Relaxed structures: R-3m NaYS2(10-14) on P4/nmm BaHfN2(001)

1 cell of NaYS2(10-14) on 2 of BaHfN2(001), with [1-210] along [100]; the film is strained by +4.1% and +3.2% in the plane and −1.5% along its normal. The learned potential PET-MAD placed the film on the substrate, for up to three pairs of terminations. DFT then relaxed up to 6 Å on each side of the interface, with the rest of the substrate held and the rest of the film rigid, and the same atoms of each slab alone.

The interface (12 Ba, 12 Hf, 24 N, 7 Na, 14 S and 7 Y atoms), relaxed in r2SCAN+rVV10:
76
Lattice="4.1228 0 0 0 8.2456 0 0 0 56" pbc="T T F"
Ba 0.004 2.057 6.984
Ba 0.004 6.18 6.984
N 2.055 4.116 7.332
N 2.055 8.239 7.332
Hf 2.061 4.12 9.296
Hf 2.061 8.243 9.296
N 2.062 2.059 10.019
N 0 4.122 10.017
N 2.062 6.182 10.019
N 0 8.244 10.017
Hf 0.001 2.061 10.728
Hf 0.001 6.183 10.728
N 0 2.061 12.707
N 0 6.184 12.707
Ba 2.061 0 12.925
Ba 2.061 4.123 12.925
Ba 0 2.061 15.456
Ba 0 6.184 15.456
N 2.061 0 15.674
N 2.061 4.123 15.674
Hf 2.061 0 17.654
Hf 2.061 4.123 17.654
N 0 0 18.368
N 2.061 2.061 18.368
N 0 4.123 18.368
N 2.061 6.184 18.368
Hf 0 2.061 19.083
Hf 0 6.184 19.083
N 0 2.061 21.063
N 0 6.184 21.063
Ba 2.061 0 21.28
Ba 2.061 4.123 21.28
Ba 0 2.061 23.812
Ba 0 6.184 23.812
N 2.061 0 24.029
N 2.061 4.123 24.029
Hf 2.062 4.151 26.003
Hf 2.062 8.22 26.002
N 2.062 2.062 26.625
N 0 4.164 26.726
N 0 8.208 26.724
N 2.062 6.186 26.831
Hf 0.001 2.063 27.338
Hf 0 6.188 27.549
N 0.001 2.061 29.269
Ba 2.062 0.128 29.496
Ba 2.063 3.999 29.489
N 0 6.195 29.576
Y 0.001 6.152 32.066
Na 0.001 2.131 32.341
S 2.062 4.329 32.365
S 2.063 8.082 32.374
S 0.002 6.3 34.936
S 0.002 1.793 35.129
Na 2.065 4.091 35.108
Y 2.063 8.13 35.1
S 2.064 0.035 37.801
Y 0.003 1.917 37.846
Na 0.003 6.039 37.847
S 2.062 3.802 37.894
S 0.003 2.058 40.572
Y 2.064 3.94 40.617
Na 2.064 8.062 40.619
S 0.001 5.825 40.666
S 2.064 4.082 43.344
Na 0.003 1.84 43.39
Y 0.003 5.963 43.389
S 2.062 7.849 43.437
S 0.003 6.08 46.117
S 0.001 1.607 46.16
Na 2.063 3.864 46.19
Y 2.064 7.939 46.188
Y 0.003 1.841 48.773
Na 0.008 5.799 48.942
S 2.065 8.171 48.891
S 2.066 3.591 49.022

The strained slab of R-3m NaYS2(10-14) alone (7 Na, 14 S and 7 Y atoms), relaxed in r2SCAN+rVV10:
28
Lattice="4.1228 0 0 0 8.2456 0 0 0 30.24" pbc="T T F"
S 2.066 4.29 6.717
Na 0.018 2.101 6.8
S 2.064 7.954 6.847
Y 0.003 6.045 6.967
Na 2.061 4.014 9.549
S 0.003 1.806 9.62
S 0.005 6.28 9.583
Y 2.063 8.189 9.551
S 2.066 0.039 12.303
Y 0.005 1.921 12.348
Na 0.004 6.042 12.349
S 2.064 3.806 12.396
S 0.005 2.062 15.074
Y 2.066 3.944 15.119
Na 2.066 8.066 15.12
S 0.003 5.829 15.167
S 2.066 4.085 17.845
Na 0.004 1.843 17.892
Y 0.005 5.967 17.89
S 2.064 7.852 17.939
S 0.005 6.083 20.619
S 0.003 1.61 20.662
Na 2.066 3.867 20.691
Y 2.066 7.943 20.689
Y 0.005 1.844 23.275
Na 0.01 5.803 23.444
S 2.067 8.175 23.393
S 2.068 3.595 23.523
